Relaxed surfaces of La2CaBa3Fe6O16 (P4mm)

Miller indices refer to the conventional cell with roughly a = 5.6 Å, c = 11.8 Å. A slab's termination, or an adsorbate's site, needn't be the most stable one. Unless it was free, the lattice is the bulk crystal's, which may come from another functional.

A (001) slab (6 Ba, 2 Ca, 12 Fe, 4 La and 32 O atoms, net moment 0.1 μB), relaxed in r2SCAN+U with the first 32 atoms held:
56
Lattice="5.5826 0 0 0 5.5826 0 0 0 37.3456" pbc="T T F"
O 1.403 1.403 13.36
O 4.18 1.403 13.36
O 1.403 4.18 13.36
O 4.18 4.18 13.36
Fe 2.791 0 13.758
Fe 0 2.791 13.758
O 2.791 0 15.615
O 0 2.791 15.615
Ba 0 0 15.699
La 2.791 2.791 16.013
O 1.439 1.439 17.608
O 4.144 1.439 17.608
O 1.439 4.144 17.608
O 4.144 4.144 17.608
Fe 2.791 0 17.714
Fe 0 2.791 17.714
Ba 0 0 19.631
O 2.791 0 19.761
O 0 2.791 19.761
Ba 2.791 2.791 19.761
Fe 2.791 0 21.635
Fe 0 2.791 21.635
O 1.4 1.4 22.034
O 4.182 1.4 22.034
O 1.4 4.182 22.034
O 4.182 4.182 22.034
La 0 0 23.565
Ca 2.791 2.791 23.607
O 1.403 1.403 25.091
O 4.18 1.403 25.091
O 1.403 4.18 25.091
O 4.18 4.18 25.091
O 2.791 0 8.012
O 0 2.791 8.008
Ba 0 0 8.124
Ba 2.791 2.791 8.209
Fe 2.791 0 9.908
Fe 0 2.791 9.915
O 1.4 1.396 10.267
O 4.183 1.396 10.267
O 1.4 4.187 10.267
O 4.183 4.187 10.267
La 0 0 11.886
Ca 2.791 2.791 11.937
Fe 2.791 0 25.514
Fe 0 2.791 25.515
O 2.791 0 27.366
O 0 2.791 27.366
Ba 0 0 27.536
La 2.791 2.791 27.882
O 1.438 1.438 29.336
O 4.145 1.438 29.336
O 1.438 4.145 29.336
O 4.145 4.145 29.336
Fe 2.791 0 29.373
Fe 0 2.791 29.373

A (001) slab (6 Ba, 2 Ca, 12 Fe, 4 La and 32 O atoms, net moment 0.7 μB), relaxed in r2SCAN+U with the first 28 atoms held:
56
Lattice="5.5826 0 0 0 5.5826 0 0 0 37.4063" pbc="T T F"
Fe 2.791 0 13.92
Fe 0 2.791 13.92
O 1.4 1.4 14.319
O 4.182 1.4 14.319
O 1.4 4.182 14.319
O 4.182 4.182 14.319
La 0 0 15.851
Ca 2.791 2.791 15.893
O 1.403 1.403 17.377
O 4.18 1.403 17.377
O 1.403 4.18 17.377
O 4.18 4.18 17.377
Fe 2.791 0 17.775
Fe 0 2.791 17.775
O 2.791 0 19.631
O 0 2.791 19.631
Ba 0 0 19.716
La 2.791 2.791 20.03
O 1.439 1.439 21.625
O 4.144 1.439 21.625
O 1.439 4.144 21.625
O 4.144 4.144 21.625
Fe 2.791 0 21.731
Fe 0 2.791 21.731
Ba 0 0 23.648
O 2.791 0 23.778
O 0 2.791 23.778
Ba 2.791 2.791 23.778
O 2.791 0 7.923
O 0 2.791 7.923
Ba 0 0 7.973
La 2.791 2.791 8.387
Fe 2.791 0 9.926
O 1.437 1.436 9.921
O 4.146 1.436 9.921
Fe 0 2.791 9.926
O 1.437 4.146 9.921
O 4.146 4.146 9.921
Ba 0 0 11.933
O 2.791 0 12.047
O 0 2.791 12.047
Ba 2.791 2.791 12.08
Fe 2.791 0 25.653
Fe 0 2.791 25.659
O 1.401 1.4 26.036
O 4.181 1.4 26.036
O 1.401 4.183 26.036
O 4.181 4.183 26.036
La 0 0 27.602
Ca 2.791 2.791 27.633
O 1.448 1.358 29.073
O 4.135 1.358 29.073
O 1.448 4.224 29.073
O 4.135 4.224 29.073
Fe 2.791 0 29.375
Fe 0 2.791 29.374

A (111) slab (18 Ba, 6 Ca, 36 Fe, 12 La and 96 O atoms), relaxed in r2SCAN+U with the first 60 atoms held:
168
Lattice="7.895 0 0 0 24.7556 0 0 0 27.0241" pbc="T T F"
O 2.034 8.557 11.641
O 5.861 8.557 11.641
O 1.913 20.934 11.641
O 5.982 20.934 11.641
O 3.948 3.904 12.148
O 0 16.282 12.148
O 0 3.898 12.166
O 3.948 16.276 12.166
Fe 1.974 4.278 12.284
Fe 5.921 4.278 12.284
Ba 0 10.475 12.287
Ba 3.948 10.597 12.328
Fe 1.974 16.656 12.284
Fe 5.921 16.656 12.284
Ba 3.948 22.852 12.287
Ba 0 22.975 12.328
O 1.974 6.038 12.876
O 5.921 6.038 12.876
O 1.974 18.416 12.876
O 5.921 18.416 12.876
O 1.967 0.374 13.053
O 5.928 0.374 13.053
O 1.98 12.751 13.053
O 5.915 12.751 13.053
La 3.948 1.825 13.541
O 3.948 7.946 13.455
Fe 1.974 8.028 13.546
Fe 5.921 8.028 13.546
La 0 14.203 13.541
O 0 20.324 13.455
Fe 1.974 20.406 13.546
Fe 5.921 20.406 13.546
Ca 0 1.865 13.555
O 0 7.908 13.57
Ca 3.948 14.243 13.555
O 3.948 20.286 13.57
O 1.964 3.271 14.028
O 5.931 3.271 14.028
O 1.983 15.649 14.028
O 5.912 15.649 14.028
O 1.974 9.968 14.199
O 5.921 9.968 14.199
O 1.974 22.346 14.199
O 5.921 22.346 14.199
Ba 3.948 5.489 14.774
Fe 1.974 11.744 14.796
Fe 5.921 11.744 14.796
Ba 0 17.867 14.774
Fe 1.974 24.122 14.796
Fe 5.921 24.122 14.796
La 0 5.786 14.874
O 0 12.12 14.93
O 3.948 12.124 14.917
La 3.948 18.164 14.874
O 0 24.502 14.917
O 3.948 24.498 14.93
O 1.913 7.298 15.383
O 5.982 7.298 15.383
O 2.034 19.675 15.383
O 5.861 19.675 15.383
O 1.965 10.308 7.946
O 5.913 22.685 7.946
O 3.938 5.009 8.376
O 0 5.089 8.442
O 7.885 17.387 8.376
O 3.948 17.466 8.442
Ba 3.835 11.715 8.641
Ba 0.115 11.825 8.648
Ba 7.783 24.093 8.641
Ba 4.063 24.203 8.647
Fe 2.044 5.49 8.687
Fe 5.814 5.479 8.727
Fe 1.867 17.857 8.727
Fe 5.992 17.867 8.688
O 2.113 7.231 9.243
O 6.06 19.609 9.243
O 5.943 1.576 9.339
O 5.741 7.2 9.33
O 1.996 13.953 9.339
O 1.794 19.578 9.33
O 1.974 1.684 9.376
O 5.922 14.062 9.375
Fe 1.931 9.221 9.454
Fe 5.878 21.599 9.455
O 7.808 9.319 9.671
O 3.861 21.697 9.671
La 0.002 3.037 9.778
Fe 5.926 9.142 9.85
O 4.001 9.321 9.761
La 3.949 15.415 9.778
Fe 1.979 21.52 9.85
O 0.054 21.699 9.761
Ca 3.936 3.071 9.874
Ca 7.883 15.449 9.874
O 2.001 4.532 10.341
O 5.893 4.451 10.329
O 5.931 11.242 10.299
O 1.946 16.829 10.329
O 5.948 16.91 10.341
O 1.984 23.62 10.299
O 1.953 11.262 10.509
O 5.901 23.639 10.509
Fe 1.973 0.632 10.994
Ba 0.02 6.802 10.957
La 3.852 7.112 11.041
Fe 5.92 13.009 10.994
Ba 3.968 19.179 10.957
La 7.799 19.49 11.041
Fe 5.929 0.652 11.061
Fe 1.981 13.03 11.061
O 0.014 0.994 11.226
O 3.942 1.016 11.218
O 3.962 13.371 11.226
O 7.889 13.394 11.218
O 7.863 2.63 15.886
Fe 1.886 2.984 15.934
O 3.915 15.008 15.886
Fe 5.834 15.362 15.934
O 3.92 2.739 15.955
Fe 5.926 3.006 16.033
Ba 3.892 9.166 16.032
O 7.868 15.117 15.955
Fe 1.979 15.384 16.033
Ba 7.839 21.544 16.031
Ba 0.031 9.275 16.055
Ba 3.979 21.653 16.055
O 1.876 4.773 16.471
O 5.824 17.151 16.471
O 5.896 4.742 16.818
O 1.969 11.455 16.78
O 5.937 11.553 16.794
O 1.948 17.12 16.818
O 5.916 23.833 16.78
O 1.99 23.931 16.794
Ca 3.968 0.551 17.234
Fe 5.908 6.899 17.234
Ca 0.02 12.929 17.234
Fe 1.96 19.277 17.234
La 7.869 0.56 17.29
O 7.828 6.575 17.308
La 3.922 12.938 17.29
O 3.88 18.953 17.308
O 4.004 6.536 17.365
O 0.057 18.914 17.365
Fe 1.951 6.809 17.525
Fe 5.898 19.187 17.525
O 5.9 1.948 17.688
O 1.952 14.326 17.688
O 1.98 2.21 17.777
O 5.907 8.741 17.841
O 5.927 14.588 17.777
O 1.96 21.119 17.841
O 1.967 8.703 17.929
O 5.914 21.081 17.929
La 3.684 4.241 18.086
La 7.632 16.619 18.086
Fe 1.93 10.461 18.428
Fe 5.954 10.487 18.393
Fe 5.878 22.839 18.428
Fe 2.006 22.865 18.392
Ba 0.049 4.189 18.452
Ba 3.997 16.566 18.452
O 3.95 10.941 18.698
O 7.892 10.909 18.69
O 0.003 23.319 18.699
O 3.945 23.287 18.69
O 2.111 5.497 19.001
O 6.059 17.875 19.001

A (110) slab (18 Ba, 6 Ca, 36 Fe, 12 La and 96 O atoms), relaxed in r2SCAN+U with the first 56 atoms held:
168
Lattice="7.895 0 0 0 23.4629 0 0 0 25.7295" pbc="T T F"
Ba 3.948 1.977 11.848
Ba 0 2.106 11.848
O 1.967 4.379 11.848
O 5.928 4.379 11.848
La 3.948 5.91 11.848
Ca 0 5.953 11.848
O 1.964 7.436 11.848
O 5.931 7.436 11.848
Ba 3.948 9.776 11.848
La 0 10.09 11.848
O 1.913 11.685 11.848
O 5.982 11.685 11.848
Ba 3.948 13.708 11.848
Ba 0 13.838 11.848
O 1.967 16.111 11.848
O 5.928 16.111 11.848
La 3.948 17.642 11.848
Ca 0 17.684 11.848
O 1.964 19.168 11.848
O 5.931 19.168 11.848
Ba 3.948 21.507 11.848
La 0 21.822 11.848
O 1.913 23.416 11.848
O 5.982 23.416 11.848
Fe 1.974 0.059 13.821
Fe 5.921 0.059 13.821
O 1.974 2.106 13.821
O 5.921 2.106 13.821
Fe 1.974 3.98 13.821
Fe 5.921 3.98 13.821
O 0 4.379 13.815
O 3.948 4.379 13.828
O 0 7.436 13.812
O 3.948 7.436 13.831
Fe 1.974 7.835 13.821
Fe 5.921 7.835 13.821
O 1.974 9.691 13.821
O 5.921 9.691 13.821
O 0 11.685 13.761
Fe 1.974 11.791 13.821
Fe 5.921 11.791 13.821
O 1.974 13.838 13.821
O 5.921 13.838 13.821
Fe 1.974 15.712 13.821
Fe 5.921 15.712 13.821
O 0 16.111 13.815
O 3.948 16.111 13.828
O 0 19.168 13.812
O 3.948 19.168 13.831
Fe 1.974 19.566 13.821
Fe 5.921 19.566 13.821
O 1.974 21.423 13.821
O 5.921 21.423 13.821
O 0 23.416 13.761
O 3.948 11.685 13.882
O 3.948 23.416 13.882
O 2.209 11.54 7.737
O 5.686 11.54 7.737
O 2.209 23.272 7.737
O 5.686 23.272 7.737
Ba 3.948 2.075 7.937
O 1.931 4.336 7.924
O 5.964 4.336 7.924
Ba 0 9.787 7.927
Ba 3.948 13.807 7.937
O 1.931 16.068 7.924
O 5.964 16.068 7.924
Ba 0 21.519 7.927
Ba 0 2.07 7.993
La 0 5.914 7.997
O 1.958 7.454 7.951
O 5.937 7.454 7.951
Ba 0 13.801 7.993
La 0 17.646 7.997
O 1.958 19.185 7.951
O 5.937 19.185 7.951
Ca 3.948 6.001 8.09
Ca 3.948 17.733 8.09
La 3.948 10.035 8.174
La 3.948 21.767 8.174
O 0 0.029 9.734
O 0 11.76 9.734
O 1.982 2.085 9.756
O 5.913 2.085 9.756
O 3.948 4.4 9.826
O 3.948 7.537 9.85
O 3.948 11.711 9.84
O 1.982 13.816 9.756
O 5.913 13.816 9.756
O 3.948 16.132 9.826
O 3.948 19.268 9.85
O 3.948 23.442 9.84
Fe 1.964 0.059 9.874
Fe 5.931 0.059 9.874
Fe 1.982 3.993 9.875
Fe 5.913 3.993 9.875
O 0 4.375 9.854
O 0 7.382 9.867
Fe 1.954 7.831 9.902
Fe 5.941 7.831 9.902
O 1.897 9.717 9.865
O 5.998 9.717 9.865
Fe 1.964 11.791 9.874
Fe 5.931 11.791 9.874
Fe 1.982 15.725 9.875
Fe 5.913 15.725 9.875
O 0 16.107 9.854
O 0 19.114 9.867
Fe 1.954 19.562 9.902
Fe 5.941 19.562 9.902
O 1.897 21.448 9.865
O 5.998 21.448 9.865
O 1.997 7.399 15.748
O 5.898 7.399 15.748
O 1.997 19.13 15.748
O 5.898 19.13 15.748
O 1.995 0.026 15.756
O 5.9 0.026 15.756
O 1.992 4.359 15.769
O 5.903 4.359 15.769
O 1.995 11.757 15.756
O 5.9 11.757 15.756
O 1.992 16.091 15.769
O 5.903 16.091 15.769
Ba 0 1.991 15.898
Ba 3.948 2.039 15.872
La 0 5.899 15.927
Ca 3.947 5.91 15.901
Ba 0 9.827 15.878
Ba 0 13.722 15.898
Ba 3.948 13.77 15.872
La 0 17.631 15.927
Ca 3.948 17.641 15.901
Ba 0 21.559 15.878
La 3.948 10.082 15.975
La 3.947 21.813 15.975
O 2.095 9.758 17.546
O 5.8 9.757 17.546
O 2.095 21.489 17.546
O 5.8 21.489 17.546
Fe 2.033 7.944 17.614
Fe 5.862 7.944 17.614
Fe 2.033 19.675 17.614
Fe 5.862 19.675 17.614
Fe 1.935 0.084 17.71
Fe 5.96 0.084 17.71
O 1.98 2.058 17.711
O 5.915 2.058 17.711
Fe 2.019 3.867 17.68
Fe 5.876 3.867 17.68
O 3.948 7.529 17.723
O 0 7.563 17.719
O 3.947 11.729 17.684
Fe 1.935 11.816 17.71
Fe 5.96 11.816 17.71
O 1.98 13.789 17.711
O 5.915 13.789 17.711
Fe 2.019 15.598 17.68
Fe 5.876 15.598 17.68
O 0 19.294 17.719
O 3.947 19.261 17.723
O 3.948 23.46 17.684
O 0 0.003 17.814
O 0 4.304 17.75
O 3.948 4.309 17.776
O 0 11.735 17.814
O 0 16.035 17.75
O 3.948 16.041 17.776

A (102) slab (18 Ba, 6 Ca, 36 Fe, 12 La and 96 O atoms), relaxed in r2SCAN+U with the first 60 atoms held:
168
Lattice="5.5826 0 0 0 32.3907 0 0 0 27.9317" pbc="T T F"
O 1.439 1.758 11.944
O 4.144 1.758 11.944
O 1.439 17.954 11.944
O 4.144 17.954 11.944
O 0 4.251 12.448
Ba 2.791 4.251 12.448
Fe 0 12.249 12.354
O 0 20.446 12.448
Ba 2.791 20.446 12.448
Fe 0 28.444 12.354
O 1.4 6.856 13.008
O 4.182 6.856 13.008
La 0 8.931 13.049
O 1.4 23.051 13.008
O 4.182 23.051 13.008
La 0 25.126 13.049
Fe 2.791 0.844 13.059
O 1.403 11.003 13.085
O 4.18 11.003 13.085
Fe 2.791 17.039 13.059
O 1.403 27.198 13.085
O 4.18 27.198 13.085
O 0 13.594 13.634
O 0 29.789 13.634
Fe 0 5.608 13.74
Fe 0 21.803 13.74
La 2.791 13.883 13.909
La 2.791 30.078 13.909
O 1.439 15.97 14.028
O 4.144 15.97 14.028
O 1.439 32.166 14.028
O 4.144 32.166 14.028
Ba 0 2.232 14.381
Fe 2.791 10.324 14.376
Ba 0 18.428 14.381
Fe 2.791 26.52 14.376
O 2.791 2.326 14.47
O 2.791 18.522 14.47
O 1.4 4.938 15.023
O 4.182 4.938 15.023
O 1.4 21.133 15.023
O 4.182 21.133 15.023
Ca 2.791 7.037 15.1
O 1.403 9.069 15.117
O 4.18 9.069 15.117
Fe 0 15.115 15.081
Ca 2.791 23.232 15.1
O 1.403 25.264 15.117
O 4.18 25.264 15.117
Fe 0 31.31 15.081
Ba 0 11.731 15.714
O 2.791 11.669 15.656
Ba 0 27.926 15.714
O 2.791 27.865 15.656
Fe 2.791 3.684 15.762
Fe 2.791 19.879 15.762
O 1.439 14.105 15.988
O 4.144 14.105 15.988
O 1.439 30.3 15.988
O 4.144 30.3 15.988
O 2.518 5.799 7.77
O 2.519 21.995 7.769
Ba 2.756 8.244 8.27
Ba 2.756 24.44 8.27
O 5.427 8.073 8.576
O 5.428 24.269 8.576
Fe 0.158 15.781 8.668
Fe 0.159 31.976 8.668
O 1.505 14.487 8.829
O 1.506 30.682 8.829
Fe 2.814 4.755 9.142
O 4.286 10.566 9.118
La 5.571 12.611 9.1
O 4.219 14.787 9.092
Fe 2.814 20.95 9.142
O 4.287 26.761 9.118
La 5.571 28.806 9.1
O 4.219 30.983 9.092
O 1.272 10.671 9.251
O 1.273 26.866 9.251
O 0.323 1.212 9.555
O 0.323 17.408 9.555
Fe 5.559 9.453 9.733
Fe 5.559 25.649 9.734
O 4.147 3.554 9.816
O 4.147 19.75 9.817
La 2.745 1.529 9.969
O 1.476 3.692 9.979
La 2.744 17.724 9.969
O 1.476 19.888 9.979
Ba 0.063 6.135 10.235
Fe 2.797 14.14 10.249
Ba 0.063 22.331 10.235
Fe 2.797 30.335 10.249
O 2.902 6.182 10.467
O 2.902 22.377 10.467
Fe 0.01 2.781 10.885
O 1.286 8.665 10.927
Fe 0.01 18.977 10.885
O 1.286 24.861 10.927
O 4.169 12.867 11.043
O 4.17 29.062 11.043
O 4.106 8.828 11.089
Ca 2.788 10.854 11.05
O 1.351 12.943 11.084
O 4.106 25.023 11.089
Ca 2.788 27.049 11.05
O 1.351 29.138 11.084
O 2.759 15.523 11.55
O 2.759 31.719 11.549
Fe 2.811 7.531 11.743
Ba 5.568 15.577 11.719
Fe 2.811 23.727 11.743
Ba 5.568 31.772 11.719
Ba 2.787 0.388 16.374
Fe 0.067 8.404 16.393
Ba 2.787 16.584 16.374
Fe 0.067 24.6 16.393
O 5.573 0.363 16.581
O 5.573 16.559 16.581
O 1.37 2.978 17.036
O 4.143 2.95 17.039
O 1.369 7.086 16.982
O 4.143 19.146 17.039
O 1.37 19.173 17.036
O 1.369 23.281 16.982
La 5.527 5.089 17.165
Fe 2.785 13.062 17.159
La 5.527 21.285 17.165
Fe 2.785 29.257 17.159
O 4.161 7.493 17.316
O 4.161 23.689 17.316
O 0.411 9.771 17.627
O 0.411 25.966 17.627
Fe 5.567 1.79 17.835
Fe 5.567 17.985 17.835
La 2.933 9.667 18.026
O 4.24 12.123 18.013
La 2.933 25.862 18.026
O 4.24 28.318 18.013
O 1.457 12.199 18.351
Ba 0.017 14.52 18.378
O 1.457 28.394 18.351
Ba 0.017 30.715 18.378
Fe 2.607 6.494 18.46
Fe 2.606 22.69 18.46
O 2.84 14.829 18.602
O 2.84 31.024 18.602
Ca 2.731 3.393 18.935
Fe 5.572 11.135 18.896
Ca 2.731 19.588 18.935
Fe 5.572 27.33 18.896
O 1.32 5.215 19.047
O 4 5.295 18.953
O 1.32 21.41 19.047
O 4 21.49 18.952
O 1.361 1.204 19.142
O 1.359 17.398 19.142
O 4.212 1.274 19.191
O 4.211 17.469 19.191
Fe 2.808 0.202 19.508
O 2.395 8.038 19.519
Fe 2.807 16.397 19.508
O 2.394 24.234 19.519
Ba 5.383 7.523 19.914
O 4.542 10.008 19.862
Ba 5.383 23.718 19.914
O 4.542 26.204 19.862
